Relaxed surfaces of GeSnTa2Ru4 (P-3m1)

Miller indices refer to the conventional cell with roughly a = 4.3 Å, c = 8.0 Å. A slab's termination, or an adsorbate's site, needn't be the most stable one. Unless it was free, the lattice is the bulk crystal's, which may come from another functional.

A (01-12) slab (8 Ge, 32 Ru, 8 Sn and 16 Ta atoms), relaxed in r2SCAN with the first 24 atoms held:
64
Lattice="8.4756 0 0 0 11.1478 0 0 0 25.9488" pbc="T T F"
Ru 2.119 9.469 10.989
Ru 6.357 9.469 10.989
Ta 0 0.05 11.101
Ta 4.238 0.05 11.101
Ru 2.119 4.613 11.986
Ru 6.357 4.613 11.986
Ru 0 2.637 12.089
Ru 4.238 2.637 12.089
Ta 2.119 7.199 12.974
Ta 6.357 7.199 12.974
Ru 0 8.928 13.087
Ru 4.238 8.928 13.087
Ge 0 4.833 13.419
Ge 4.238 4.833 13.419
Sn 2.119 10.407 13.419
Sn 6.357 10.407 13.419
Ru 0 0.738 13.751
Ru 4.238 0.738 13.751
Ta 2.119 2.467 13.864
Ta 6.357 2.467 13.864
Ru 0 7.029 14.749
Ru 4.238 7.029 14.749
Ru 2.119 5.053 14.852
Ru 6.357 5.053 14.852
Sn 2.119 6.427 6.924
Sn 6.357 6.474 6.949
Ru 0 7.938 7.848
Ru 4.238 7.938 7.848
Ru 0.006 5.173 8.018
Ru 4.232 5.173 8.018
Ge 4.256 10.905 8.111
Ge 8.457 10.905 8.111
Ta 2.119 3.819 8.504
Ta 2.119 9.135 8.516
Ta 6.357 9.132 8.514
Ru 2.119 0.441 9.193
Ru 6.357 0.472 9.25
Ru 0.115 2.331 9.279
Ru 4.123 2.331 9.279
Ru 2.119 6.434 9.737
Ru 6.357 6.548 9.748
Ge 6.357 2.766 10.339
Ta 4.279 4.816 10.423
Ta 8.434 4.816 10.423
Sn 0.021 7.892 10.54
Sn 4.217 7.892 10.54
Ge 2.119 2.334 10.831
Ru 6.357 8.396 15.321
Ta 0.264 9.785 15.702
Ta 3.974 9.785 15.702
Ru 2.119 0.401 15.853
Ru 6.357 11.144 16.037
Ta 0.001 4.695 16.294
Ta 4.237 4.695 16.294
Ru 2.119 2.984 16.397
Ru 6.357 2.989 16.37
Sn 4.306 1.491 16.803
Sn 8.407 1.491 16.803
Ge 2.119 6.499 16.994
Ru 4.293 7.682 17.192
Ru 8.42 7.682 17.192
Ge 6.357 6.24 17.258
Ru 2.119 9.144 17.35
Ta 6.357 9.19 17.625

A (01-12) slab (4 Ge, 16 Ru, 4 Sn and 8 Ta atoms), relaxed in r2SCAN with the first 14 atoms held:
32
Lattice="4.2378 0 0 0 11.1478 0 0 0 25.0639" pbc="T T F"
Ru 0 2.637 10.315
Ta 2.119 7.199 11.2
Ru 0 8.928 11.313
Ge 0 4.833 11.645
Sn 2.119 10.407 11.645
Ru 0 0.738 11.977
Ta 2.119 2.467 12.089
Ru 0 7.029 12.974
Ru 2.119 5.053 13.078
Ta 0 9.616 13.962
Ru 2.119 0.197 14.075
Sn 0 1.676 14.407
Ge 2.119 7.249 14.407
Ru 2.119 3.154 14.739
Ru 0 2.284 7.583
Ru 2.119 0.39 7.853
Sn 0 8.149 8.429
Ta 0 4.705 8.69
Ru 2.119 6.668 8.748
Ge 2.119 2.646 8.764
Ru 2.119 9.486 9.2
Ta 0 0.187 9.352
Ru 2.119 4.619 10.232
Ta 0 4.844 14.92
Ru 0 7.461 15.807
Ru 2.119 9.366 16.001
Ta 2.119 1.053 16.516
Ru 0 2.546 16.84
Ge 0 10.303 16.814
Ta 2.119 6.888 17.11
Ru 0 5.304 17.367
Sn 2.119 3.768 17.83

A (10-13) slab (10 Ge, 40 Ru, 10 Sn and 20 Ta atoms), relaxed in r2SCAN with the first 22 atoms held:
80
Lattice="8.4756 0 0 2.1189 13.8427 0 0 0 26.0223" pbc="T T F"
Ru 2.119 13.035 11.127
Ru 6.357 13.035 11.127
Sn 2.119 10.547 11.899
Sn 6.357 10.547 11.899
Ru 2.119 8.059 12.671
Ru 6.357 8.059 12.671
Ta 4.238 12.806 12.845
Ta 8.476 12.806 12.845
Ru 4.238 3.611 12.888
Ru 8.476 3.611 12.888
Ge 2.119 2.166 13.011
Ge 6.357 2.166 13.011
Ru 4.238 0.722 13.134
Ru 8.476 0.722 13.134
Ta 2.119 5.369 13.177
Ta 6.357 5.369 13.177
Ru 4.238 10.116 13.352
Ru 8.476 10.116 13.352
Sn 4.238 7.628 14.123
Sn 8.476 7.628 14.123
Ru 4.238 5.14 14.895
Ru 8.476 5.14 14.895
Sn 8.528 3.484 7.46
Ge 2.066 7.555 8.18
Ru 4.289 1.269 8.432
Ge 6.452 7.773 8.407
Sn 4.695 13.022 8.451
Ru 0.154 0.549 8.63
Ru 2.079 2.126 8.648
Ru 8.493 6.17 8.599
Ru 4.132 9.132 8.586
Ru 8.616 9.063 8.609
Ru 6.525 2.195 8.667
Ta 2.35 4.764 8.676
Ta 6.19 4.773 8.675
Ru 4.254 6.502 8.84
Ta 6.22 10.55 8.981
Ta 2.199 11.428 9.054
Sn 8.305 13.319 9.174
Ru 8.48 10.987 10.344
Ru 4.239 11.149 10.464
Ge 8.49 4.977 10.723
Ru 2.098 6.473 10.7
Ru 6.408 6.466 10.715
Ta 8.483 1.848 10.75
Ta 4.253 1.915 10.779
Ge 4.251 4.996 10.814
Ru 2.133 3.541 10.901
Ru 6.355 3.548 10.918
Ta 8.493 8.165 10.858
Ta 4.248 8.373 10.938
Ru 2.104 0.792 15.122
Ru 6.359 0.784 15.104
Ta 2.109 9.802 15.085
Ta 8.46 2.418 15.244
Ta 6.339 10.01 15.165
Ge 2.106 13.179 15.208
Ta 4.231 2.484 15.272
Ru 4.258 11.702 15.322
Ru 8.424 11.71 15.307
Ge 6.343 13.198 15.299
Ru 2.118 7.026 15.559
Ru 6.352 7.188 15.678
Sn 6.527 4.856 16.849
Ta 4.158 6.747 16.968
Ta 8.612 7.626 17.041
Ru 2.102 11.673 17.183
Ta 4.007 13.411 17.346
Ta 8.642 13.403 17.347
Ru 6.188 2.137 17.355
Ru 2.159 2.207 17.374
Ru 4.084 3.784 17.392
Ru 2.225 9.043 17.436
Ru 6.216 9.112 17.413
Ru 6.339 12.005 17.423
Ru 8.425 3.064 17.591
Sn 1.661 5.153 17.571
Ge 8.38 10.402 17.616
Ge 4.29 10.621 17.842
Sn 4.186 0.849 18.563

A (10-12) slab (12 Ge, 48 Ru, 12 Sn and 24 Ta atoms), relaxed in r2SCAN with the first 42 atoms held:
96
Lattice="11.1478 0 0 0 12.7134 0 0 0 26.2055" pbc="T T F"
Ta 7.07 2.119 11.245
Ta 7.07 6.357 11.245
Ta 7.07 10.595 11.245
Ru 5.289 0 11.313
Ru 5.289 4.238 11.313
Ru 5.289 8.476 11.313
Sn 9.472 0 11.722
Ge 3.898 2.119 11.722
Sn 9.472 4.238 11.722
Ge 3.898 6.357 11.722
Sn 9.472 8.476 11.722
Ge 3.898 10.595 11.722
Ru 2.508 0 12.13
Ru 2.508 4.238 12.13
Ru 2.508 8.476 12.13
Ta 0.727 2.119 12.198
Ta 0.727 6.357 12.198
Ta 0.727 10.595 12.198
Ru 7.188 0 12.974
Ru 7.188 4.238 12.974
Ru 7.188 8.476 12.974
Ru 9.34 2.119 13.231
Ru 9.34 6.357 13.231
Ru 9.34 10.595 13.231
Ta 4.653 0 14.008
Ta 4.653 4.238 14.008
Ta 4.653 8.476 14.008
Ru 2.872 2.119 14.075
Ru 2.872 6.357 14.075
Ru 2.872 10.595 14.075
Ge 1.482 0 14.484
Sn 7.056 2.119 14.484
Ge 1.482 4.238 14.484
Sn 7.056 6.357 14.484
Ge 1.482 8.476 14.484
Sn 7.056 10.595 14.484
Ru 0.091 2.119 14.893
Ru 0.091 6.357 14.893
Ru 0.091 10.595 14.893
Ta 9.458 0 14.96
Ta 9.458 4.238 14.96
Ta 9.458 8.476 14.96
Ru 10.282 1.233 7.69
Sn 0.149 11.321 7.831
Sn 0.172 6.038 7.909
Ru 0.749 8.668 7.966
Ru 7.449 2.147 8.717
Ge 6.153 4.295 8.74
Ge 6.078 8.42 8.744
Ta 9.588 8.527 8.697
Ge 6.014 12.671 8.669
Sn 1.328 2.198 8.835
Ta 9.229 4.133 8.763
Ru 7.523 6.368 8.799
Ru 7.439 10.485 8.787
Ta 8.821 12.674 8.949
Ru 4.904 2.134 9.389
Ru 4.873 6.34 9.432
Ru 4.854 10.586 9.429
Ta 3.384 8.507 9.487
Ta 3.301 0.075 9.642
Ta 3.36 4.183 9.603
Ru 1.997 6.365 9.949
Ru 1.897 10.624 9.885
Ru 0.509 0.143 10.232
Ru 9.697 2.133 10.207
Ru 0.504 4.289 10.177
Ru 9.682 6.364 10.151
Ru 9.802 10.594 10.182
Ru 0.536 8.456 10.422
Ru 4.798 6.171 15.76
Ru 6.874 0.016 16.049
Ru 4.844 2.192 16.019
Ru 6.858 4.223 16.025
Ru 4.823 10.744 15.963
Ru 6.576 8.477 16.082
Ru 3.532 8.414 16.303
Ta 2.115 2.326 16.527
Ta 2.11 6.241 16.629
Ta 2.074 10.564 16.577
Ru 0.675 0.052 16.827
Ru 0.474 4.262 16.775
Ru 0.541 8.428 16.77
Sn 3.802 0.098 17.131
Ta 7.589 10.584 17.335
Ru 9.165 0.039 17.43
Ta 7.477 2.13 17.358
Ru 9.035 8.464 17.394
Ge 10.509 10.583 17.441
Ge 10.514 2.138 17.509
Ru 9.066 4.217 17.456
Ta 7.15 6.359 17.475
Ge 10.454 6.367 17.499
Sn 4.575 4.212 17.698
Ru 4.894 6.783 18.197
Sn 5.209 9.41 18.389

A (01-12) slab (8 Ge, 32 Ru, 8 Sn and 16 Ta atoms), relaxed in RPBE with the first 24 atoms held:
64
Lattice="8.581 0 0 0 11.2759 0 0 0 26.0783" pbc="T T F"
Ru 2.145 9.584 11.032
Ru 6.436 9.584 11.032
Ta 0 0.054 11.148
Ta 4.291 0.054 11.148
Ru 2.145 4.671 12.043
Ru 6.436 4.671 12.043
Ru 0 2.676 12.144
Ru 4.291 2.676 12.144
Ta 2.145 7.293 13.039
Ta 6.436 7.293 13.039
Ru 0 9.039 13.156
Ru 4.291 9.039 13.156
Ge 0 4.898 13.491
Ge 4.291 4.898 13.491
Sn 2.145 10.536 13.491
Sn 6.436 10.536 13.491
Ru 0 0.757 13.826
Ru 4.291 0.757 13.826
Ta 2.145 2.503 13.943
Ta 6.436 2.503 13.943
Ru 0 7.12 14.837
Ru 4.291 7.12 14.837
Ru 2.145 5.124 14.939
Ru 6.436 5.124 14.939
Sn 2.145 6.492 6.884
Sn 6.436 6.55 6.908
Ru 4.292 8.033 7.84
Ru 8.58 8.033 7.84
Ru 0.003 5.232 8.024
Ru 4.288 5.232 8.024
Ge 4.311 11.018 8.114
Ge 8.561 11.018 8.114
Ta 2.145 3.883 8.545
Ta 2.145 9.231 8.53
Ta 6.436 9.231 8.529
Ru 2.145 0.432 9.215
Ru 6.436 0.473 9.285
Ru 0.127 2.356 9.316
Ru 4.164 2.356 9.316
Ru 2.145 6.499 9.761
Ru 6.436 6.621 9.765
Ge 6.436 2.856 10.3
Ta 4.33 4.891 10.463
Ta 8.542 4.891 10.463
Sn 0.022 7.986 10.574
Sn 4.269 7.986 10.574
Ge 2.145 2.337 10.889
Ru 6.436 8.488 15.419
Ta 0.276 9.883 15.81
Ta 4.015 9.883 15.81
Ru 2.145 0.406 15.945
Ru 6.436 11.266 16.144
Ta 0 4.758 16.393
Ta 4.291 4.758 16.393
Ru 2.145 3.028 16.498
Ru 6.436 3.029 16.472
Sn 4.358 1.51 16.923
Sn 8.514 1.51 16.923
Ge 2.145 6.583 17.11
Ru 4.356 7.763 17.318
Ru 8.516 7.763 17.318
Ge 6.436 6.287 17.419
Ru 2.145 9.258 17.48
Ta 6.436 9.3 17.742

A (01-12) slab (8 Ge, 32 Ru, 8 Sn and 16 Ta atoms), relaxed in RPBE with the first 33 atoms held:
64
Lattice="8.581 0 0 0 11.2759 0 0 0 26.0783" pbc="T T F"
Ta 6.436 9.3 7.086
Ru 2.145 9.258 7.348
Ge 6.436 6.287 7.41
Ru 4.356 7.763 7.51
Ru 8.516 7.763 7.51
Ge 2.145 6.583 7.719
Sn 4.358 1.51 7.905
Sn 8.514 1.51 7.905
Ru 2.145 3.028 8.33
Ru 6.436 3.029 8.356
Ta 0 4.758 8.435
Ta 4.291 4.758 8.435
Ru 6.436 11.266 8.684
Ru 2.145 0.406 8.883
Ta 0.276 9.883 9.019
Ta 4.015 9.883 9.019
Ru 6.436 8.488 9.409
Ru 2.145 5.124 9.889
Ru 6.436 5.124 9.889
Ru 0 7.12 9.991
Ru 4.291 7.12 9.991
Ta 2.145 2.503 10.885
Ta 6.436 2.503 10.885
Ru 0 0.757 11.002
Ru 4.291 0.757 11.002
Ge 0 4.898 11.337
Ge 4.291 4.898 11.337
Sn 2.145 10.536 11.337
Sn 6.436 10.536 11.337
Ru 0 9.039 11.672
Ru 4.291 9.039 11.672
Ta 2.145 7.293 11.789
Ta 6.436 7.293 11.789
Ru 4.318 2.66 12.634
Ru 8.553 2.66 12.634
Ru 2.145 4.721 12.745
Ru 6.436 4.719 12.715
Ta 4.325 11.236 13.635
Ta 8.547 11.236 13.635
Ru 2.145 9.54 13.707
Ru 6.436 9.519 13.729
Ge 2.145 2.366 13.902
Sn 0.032 7.949 14.245
Sn 4.259 7.949 14.245
Ge 6.436 2.805 14.403
Ta 4.335 4.857 14.356
Ta 8.537 4.857 14.356
Ru 6.436 6.6 15.046
Ru 2.145 6.451 15.061
Ru 2.145 0.41 15.54
Ru 6.436 0.443 15.486
Ru 0.123 2.342 15.459
Ru 4.168 2.342 15.459
Ta 2.145 9.218 16.232
Ta 2.145 3.854 16.284
Ta 6.436 9.216 16.255
Ge 4.304 11.001 16.661
Ge 8.568 11.001 16.661
Ru 0.004 5.214 16.791
Ru 4.286 5.214 16.791
Ru 0.003 8.032 16.968
Ru 4.287 8.032 16.968
Sn 2.145 6.482 17.926
Sn 6.436 6.541 17.895
